Relaxed surfaces of TaGaAl2 (I4/mmm)

Miller indices refer to the conventional cell with roughly a = 3.8 Å, c = 8.6 Å. A slab's termination, or an adsorbate's site, needn't be the most stable one. Unless it was free, the lattice is the bulk crystal's, which may come from another functional.

A (112) slab with Al4Ga4 beyond the crystal's formula (12 Al, 8 Ga and 4 Ta atoms), relaxed in r2SCAN:
24
Lattice="5.0718 0 0 0 5.3948 0 0 0 26.3213" pbc="T T F"
Ga 0.472 0 7.217
Al 2.857 1.367 7.333
Ga 0.212 2.697 7.27
Al 2.857 4.027 7.333
Ga 3.673 0 9.593
Al 1.071 1.368 9.706
Al 1.071 4.027 9.706
Ta 3.558 2.697 9.797
Ta 2.201 0 11.983
Al 4.728 1.344 12.014
Ga 2.172 2.697 12.044
Al 4.728 4.05 12.014
Ga 0.799 0 14.277
Al 3.315 1.353 14.307
Ta 0.769 2.697 14.338
Al 3.315 4.042 14.307
Ta 4.485 0 16.525
Al 1.9 1.329 16.615
Al 1.9 4.065 16.615
Ga 4.37 2.697 16.728
Al 0.114 1.33 18.988
Al 0.114 4.065 18.988
Ga 2.759 0 19.052
Ga 2.499 2.697 19.105

A (112) slab with Al6Ga8 beyond the crystal's formula (18 Al, 14 Ga and 6 Ta atoms), relaxed in r2SCAN:
38
Lattice="5.0718 0 0 0 10.7895 0 0 0 28.6056" pbc="T T F"
Ga 0.557 5.379 9.487
Ga 2.398 9.562 9.639
Al 2.528 1.336 9.687
Ga 0.27 2.651 9.702
Al 2.933 4.093 9.693
Al 2.824 6.798 9.726
Ga 0.247 8.104 9.744
Ga 3.679 10.784 11.835
Ga 3.692 5.399 11.939
Al 1.076 1.355 12.016
Ta 3.601 2.686 12.049
Al 1.11 4.039 11.997
Al 1.094 6.745 12.031
Al 1.072 9.438 12.012
Ta 3.589 8.103 12.054
Ta 2.203 0 14.303
Al 4.741 1.339 14.302
Ga 2.211 2.689 14.301
Al 4.747 4.048 14.291
Ta 2.203 5.395 14.303
Al 4.731 6.742 14.314
Ga 2.194 8.1 14.305
Al 4.737 9.45 14.304
Al 3.334 1.351 16.594
Ta 0.816 2.687 16.551
Al 3.311 4.044 16.574
Al 3.296 6.75 16.609
Ta 0.805 8.103 16.556
Al 3.329 9.435 16.59
Ga 0.714 5.39 16.667
Ga 0.726 0.005 16.77
Ga 4.159 2.685 18.861
Al 1.581 3.992 18.879
Al 1.472 6.697 18.912
Ga 4.136 8.138 18.903
Al 1.878 9.454 18.919
Ga 2.007 1.228 18.967
Ga 3.848 5.41 19.118

A (112) slab with Al10Ga6 beyond the crystal's formula (22 Al, 12 Ga and 6 Ta atoms), relaxed in r2SCAN:
40
Lattice="5.3948 0 0 0 10.1436 0 0 0 28.6056" pbc="T T F"
Ga 0 7.49 9.491
Al 1.356 0.06 9.632
Al 4.04 0.06 9.632
Al 0 2.484 9.578
Ga 2.698 2.681 9.557
Al 1.363 5.094 9.637
Al 4.032 5.094 9.637
Ga 2.698 7.73 9.577
Ga 0 4.274 11.909
Ga 0 9.336 11.9
Al 1.366 1.79 11.997
Al 4.03 1.79 11.997
Al 1.365 6.857 11.995
Al 4.03 6.857 11.995
Ta 2.697 4.371 12.079
Ta 2.698 9.441 12.053
Ta 0 0.666 14.303
Ga 2.697 0.666 14.303
Al 1.344 3.199 14.303
Al 4.05 3.199 14.303
Ta 0 5.738 14.303
Ga 2.697 5.738 14.303
Al 1.345 8.277 14.302
Al 4.05 8.277 14.303
Ta 2.697 7.105 16.527
Ta 2.697 2.036 16.553
Al 1.364 4.62 16.61
Al 4.03 4.62 16.61
Al 1.365 9.687 16.608
Al 4.029 9.687 16.608
Ga 0 2.141 16.706
Ga 0 7.202 16.697
Al 1.355 1.273 18.974
Al 4.038 1.273 18.973
Ga 2.697 3.747 19.029
Al 1.362 6.383 18.969
Al 4.032 6.382 18.969
Ga 2.697 8.795 19.049
Al 0 8.993 19.028
Ga 0 3.986 19.114

A (112) slab with Ga6Ta2 beyond the crystal's formula (8 Al, 10 Ga and 6 Ta atoms), relaxed in r2SCAN:
24
Lattice="5.0718 0 0 0 5.3948 0 0 0 26.3213" pbc="T T F"
Ga 5.017 2.697 7.134
Ga 2.503 1.281 7.435
Ga 2.503 4.114 7.435
Ta 4.994 0 7.553
Al 1.059 1.355 9.705
Ta 3.608 2.697 9.708
Al 1.059 4.04 9.705
Ga 3.582 0 9.761
Ta 2.187 0 12.04
Al 4.732 1.35 12.015
Ga 2.2 2.697 11.987
Al 4.732 4.045 12.015
Ga 0.77 0 14.334
Al 3.311 1.348 14.307
Ta 0.784 2.697 14.281
Al 3.311 4.047 14.307
Ta 4.435 0 16.613
Al 1.911 1.342 16.617
Ga 4.461 2.697 16.561
Al 1.911 4.052 16.617
Ta 3.049 2.697 18.768
Ga 0.468 1.417 18.886
Ga 0.468 3.978 18.886
Ga 3.026 0 19.187

A (112) slab with Al4Ga4 beyond the crystal's formula (20 Al, 12 Ga and 8 Ta atoms), relaxed in r2SCAN:
40
Lattice="5.3948 0 0 0 10.1436 0 0 0 24.0371" pbc="T T F"
Ga 2.697 0.006 7.122
Ga 0 4.958 7.298
Al 1.349 2.354 7.354
Al 4.046 2.354 7.354
Ga 2.697 4.685 7.399
Al 1.34 7.718 7.476
Al 4.055 7.718 7.476
Ta 0 10.138 7.592
Ga 0 6.492 9.62
Ga 0 1.487 9.731
Ta 2.697 1.48 9.737
Al 1.356 3.968 9.742
Al 4.039 3.968 9.742
Ta 2.697 6.522 9.702
Al 1.347 9.074 9.757
Al 4.048 9.074 9.757
Al 1.346 0.326 12.038
Al 4.049 0.326 12.038
Ta 0 2.869 12.019
Ga 2.697 2.869 12.019
Al 1.346 5.412 11.999
Al 4.049 5.412 11.999
Ta 0 7.941 12.019
Ga 2.697 7.941 12.019
Al 1.356 1.77 14.295
Al 4.039 1.77 14.295
Ga 0 4.251 14.307
Ta 2.697 4.258 14.3
Al 1.347 6.808 14.28
Al 4.048 6.808 14.28
Ta 2.697 9.36 14.335
Ga 0 9.389 14.417
Ta 0 5.744 16.445
Ga 2.697 1.053 16.638
Al 1.34 8.163 16.561
Al 4.055 8.163 16.561
Ga 0 0.78 16.739
Al 1.349 3.384 16.683
Al 4.046 3.384 16.683
Ga 2.697 5.732 16.915

A (112) slab with Ga9Ta3 beyond the crystal's formula (14 Al, 16 Ga and 10 Ta atoms), relaxed in r2SCAN:
40
Lattice="5.3948 0 0 0 10.1436 0 0 0 24.0371" pbc="T T F"
Ga 2.693 0.023 7.148
Ga 2.689 5.159 7.119
Ga 1.289 2.57 7.445
Al 1.32 7.626 7.431
Ga 4.145 7.633 7.418
Ga 4.108 2.565 7.452
Ta 0 5.134 7.54
Ta 0.004 0.08 7.55
Ta 2.7 1.469 9.721
Al 1.361 4.009 9.709
Al 4.046 4.009 9.709
Ta 2.706 6.539 9.715
Ga 0.012 6.559 9.734
Al 1.354 9.084 9.712
Al 4.041 9.08 9.703
Ga 0.003 1.474 9.757
Al 1.348 0.332 12.023
Al 4.048 0.332 12.02
Ta 0 2.869 12.019
Ga 2.697 2.869 12.019
Al 1.347 5.406 12.017
Al 4.047 5.407 12.014
Ta 0 7.941 12.019
Ga 2.697 7.941 12.019
Al 1.349 1.729 14.329
Al 4.034 1.729 14.328
Ta 2.695 4.269 14.316
Ga 5.392 4.265 14.28
Al 1.354 6.802 14.334
Al 4.041 6.798 14.325
Ta 2.689 9.343 14.322
Ga 5.383 9.323 14.303
Ta 0 0.605 16.497
Ta 5.391 5.658 16.487
Ga 1.287 3.173 16.585
Ga 4.106 3.168 16.592
Ga 1.25 8.248 16.619
Al 4.075 8.256 16.607
Ga 2.705 0.579 16.918
Ga 2.702 5.715 16.889

A (112) slab with Ga3Ta beyond the crystal's formula (10 Al, 8 Ga and 6 Ta atoms), relaxed in r2SCAN:
24
Lattice="5.0718 0 0 0 5.3948 0 0 0 26.3213" pbc="T T F"
Ga 5.015 2.674 7.131
Al 2.511 1.321 7.432
Ga 2.504 4.135 7.428
Ta 4.994 5.39 7.552
Ga 3.562 0.01 9.744
Al 1.053 1.356 9.708
Ta 3.605 2.703 9.707
Al 1.058 4.04 9.7
Ta 2.187 0.001 12.041
Al 4.73 1.348 12.014
Ga 2.197 2.698 11.986
Al 4.729 4.047 12.012
Al 3.313 1.35 14.307
Ta 0.784 2.697 14.28
Al 3.314 4.045 14.309
Ga 0.774 5.394 14.336
Al 1.917 1.341 16.614
Ga 4.481 2.687 16.577
Al 1.913 4.052 16.622
Ta 4.438 5.389 16.615
Ta 3.049 2.702 18.769
Al 0.46 1.377 18.889
Ga 0.467 3.958 18.893
Ga 3.027 0.023 19.191

A (112) slab with Al6Ga2 beyond the crystal's formula (22 Al, 10 Ga and 8 Ta atoms), relaxed in r2SCAN:
40
Lattice="5.3948 0 0 0 10.1436 0 0 0 24.0371" pbc="T T F"
Ga 2.697 0.014 7.108
Al 1.341 2.393 7.363
Al 4.054 2.393 7.363
Ga 2.697 4.736 7.377
Al 0 5.01 7.434
Al 1.336 7.685 7.429
Al 4.059 7.685 7.429
Ta 0 0.009 7.575
Ga 0 1.486 9.73
Ta 2.697 1.491 9.724
Ga 0 6.52 9.653
Ta 2.697 6.518 9.716
Al 1.348 9.068 9.73
Al 4.047 9.068 9.73
Al 1.356 3.972 9.757
Al 4.039 3.972 9.757
Al 1.348 0.324 12.024
Al 4.047 0.324 12.024
Ta 0 2.869 12.019
Ga 2.697 2.869 12.019
Al 1.348 5.415 12.013
Al 4.047 5.415 12.013
Ta 0 7.941 12.019
Ga 2.697 7.941 12.019
Al 1.356 1.766 14.28
Al 4.039 1.766 14.28
Ta 2.697 4.247 14.313
Ga 0 4.253 14.308
Al 1.348 6.814 14.307
Al 4.047 6.814 14.307
Ta 2.697 9.364 14.321
Ga 0 9.362 14.384
Ta 0 5.73 16.462
Al 0 0.728 16.603
Al 1.336 8.197 16.608
Al 4.059 8.197 16.608
Ga 2.697 1.003 16.66
Al 1.341 3.345 16.674
Al 4.054 3.345 16.674
Ga 2.697 5.724 16.929

A (112) slab with Ga3Ta beyond the crystal's formula (18 Al, 12 Ga and 10 Ta atoms), relaxed in r2SCAN:
40
Lattice="5.3948 0 0 0 10.1436 0 0 0 24.0371" pbc="T T F"
Ga 2.685 5.151 7.121
Ga 2.68 0.014 7.152
Al 1.333 2.551 7.446
Ga 4.132 2.563 7.439
Al 1.291 7.621 7.425
Al 4.092 7.618 7.427
Ta 5.393 5.127 7.54
Ta 5.388 0.071 7.55
Ga 0.01 1.49 9.74
Ta 2.704 1.467 9.723
Al 1.352 4.011 9.714
Al 4.037 4.008 9.706
Ta 2.697 6.538 9.716
Ga 0 6.573 9.719
Al 1.357 9.083 9.711
Al 4.045 9.082 9.711
Al 1.344 0.332 12.023
Al 4.05 0.333 12.021
Ta 0 2.869 12.019
Ga 2.697 2.869 12.019
Al 1.345 5.406 12.016
Al 4.05 5.407 12.014
Ta 0 7.941 12.019
Ga 2.697 7.941 12.019
Al 1.358 1.73 14.331
Al 4.043 1.727 14.323
Ga 5.385 4.248 14.297
Ta 2.691 4.271 14.314
Al 1.35 6.8 14.326
Al 4.038 6.798 14.326
Ga 0 9.308 14.318
Ta 2.698 9.344 14.321
Ta 0.002 0.611 16.497
Ta 0.006 5.667 16.487
Ga 1.262 3.176 16.598
Al 4.062 3.188 16.591
Al 1.302 8.264 16.61
Al 4.104 8.261 16.612
Ga 2.71 0.588 16.916
Ga 2.715 5.724 16.885

A (112) slab with Al4Ga2 beyond the crystal's formula (20 Al, 10 Ga and 8 Ta atoms), relaxed in r2SCAN:
38
Lattice="5.3948 0 0 0 10.1436 0 0 0 24.0371" pbc="T T F"
Ga 2.697 0.064 7.157
Al 1.323 2.391 7.39
Al 4.071 2.391 7.39
Ga 2.697 4.614 7.508
Al 1.337 7.804 7.526
Al 4.058 7.804 7.526
Ta 0 0.045 7.61
Ga 0 6.437 9.531
Ta 2.697 6.52 9.646
Al 1.348 3.966 9.72
Al 4.047 3.966 9.72
Ga 0 1.48 9.754
Ta 2.697 1.453 9.762
Al 1.347 9.09 9.788
Al 4.048 9.09 9.788
Ta 0 2.869 12.019
Ga 2.697 2.869 12.019
Al 1.343 5.414 11.977
Al 4.052 5.414 11.977
Ta 0 7.941 12.019
Ga 2.697 7.941 12.019
Al 1.343 0.324 12.06
Al 4.052 0.324 12.06
Al 1.347 6.791 14.249
Al 4.048 6.791 14.249
Al 1.348 1.773 14.317
Al 4.047 1.773 14.317
Ga 0 4.258 14.283
Ta 2.697 4.285 14.275
Ta 2.697 9.362 14.391
Ga 0 9.445 14.506
Ta 0 5.693 16.427
Ga 2.697 1.125 16.529
Al 1.337 8.077 16.511
Al 4.058 8.077 16.511
Al 1.323 3.347 16.647
Al 4.071 3.347 16.647
Ga 2.697 5.674 16.88

A (112) slab (12 Al, 6 Ga and 6 Ta atoms), relaxed in r2SCAN:
24
Lattice="5.0718 0 0 0 5.3948 0 0 0 26.3213" pbc="T T F"
Ga 5.015 2.697 7.132
Al 2.515 1.302 7.428
Al 2.515 4.093 7.428
Ta 5.001 0 7.549
Ga 3.547 0 9.727
Al 1.053 1.356 9.706
Ta 3.602 2.697 9.709
Al 1.053 4.039 9.706
Ta 2.188 0 12.041
Al 4.728 1.345 12.014
Ga 2.192 2.697 11.985
Al 4.728 4.049 12.014
Ga 0.779 0 14.336
Al 3.315 1.352 14.308
Ta 0.782 2.697 14.28
Al 3.315 4.043 14.308
Ta 4.44 0 16.613
Al 1.918 1.341 16.616
Ga 4.496 2.697 16.594
Al 1.918 4.054 16.616
Ta 3.042 2.697 18.772
Al 0.456 1.396 18.893
Al 0.456 3.999 18.893
Ga 3.027 0 19.19

A (112) slab with Al6Ta2 beyond the crystal's formula (22 Al, 8 Ga and 10 Ta atoms), relaxed in r2SCAN:
40
Lattice="7.4045 0 0 0.4565 7.3904 0 0 0 24.0371" pbc="T T F"
Ga 1.938 1.877 7.138
Al 5.879 5.56 7.194
Al 4.73 0.945 7.427
Al 6.599 2.761 7.425
Al 1.225 4.669 7.425
Al 3.152 6.423 7.427
Ta 7.382 0.059 7.545
Ta 3.873 3.721 7.545
Al 1.718 0.152 9.712
Ga 6.375 1.101 9.722
Al 3.673 1.99 9.712
Ta 0.961 2.916 9.721
Al 5.641 3.852 9.708
Ga 2.895 4.791 9.722
Al 7.599 5.693 9.708
Ta 4.892 6.61 9.723
Ga 3.477 0.24 12.022
Al 0.751 1.164 12.019
Ta 5.439 2.09 12.019
Al 2.723 3.017 12.019
Ga 7.402 3.941 12.015
Al 4.68 4.857 12.019
Ta 1.965 5.786 12.019
Al 6.655 6.714 12.019
Al 5.237 0.329 14.329
Ta 2.513 1.265 14.316
Al 7.206 2.191 14.325
Ga 4.504 3.08 14.315
Al 1.756 4.029 14.325
Ta 6.443 4.961 14.314
Al 3.736 5.878 14.329
Ga 1.035 6.78 14.315
Ta 7.005 0.459 16.492
Ta 3.497 4.122 16.492
Al 4.279 1.42 16.612
Al 6.149 3.236 16.61
Al 0.778 5.148 16.61
Al 2.706 6.902 16.612
Al 5.456 6.011 16.843
Ga 1.536 2.304 16.899

A (112) slab with Al6Ta2 beyond the crystal's formula (14 Al, 4 Ga and 6 Ta atoms), relaxed in r2SCAN:
24
Lattice="5.0718 0 0 0 5.3948 0 0 0 26.3213" pbc="T T F"
Al 5.045 2.697 7.186
Al 2.528 1.302 7.406
Al 2.528 4.092 7.406
Ta 5.004 0 7.557
Ga 3.535 0 9.725
Al 1.055 1.357 9.7
Ta 3.606 2.697 9.714
Al 1.055 4.037 9.7
Ta 2.188 0 12.042
Al 4.729 1.344 12.012
Ga 2.192 2.697 11.987
Al 4.729 4.05 12.012
Ga 0.779 0 14.335
Al 3.314 1.353 14.309
Ta 0.783 2.697 14.279
Al 3.314 4.042 14.309
Ta 4.437 0 16.607
Al 1.915 1.34 16.622
Ga 4.507 2.697 16.596
Al 1.915 4.055 16.622
Ta 3.039 2.697 18.765
Al 0.443 1.395 18.916
Al 0.443 4 18.916
Al 2.997 0 19.135
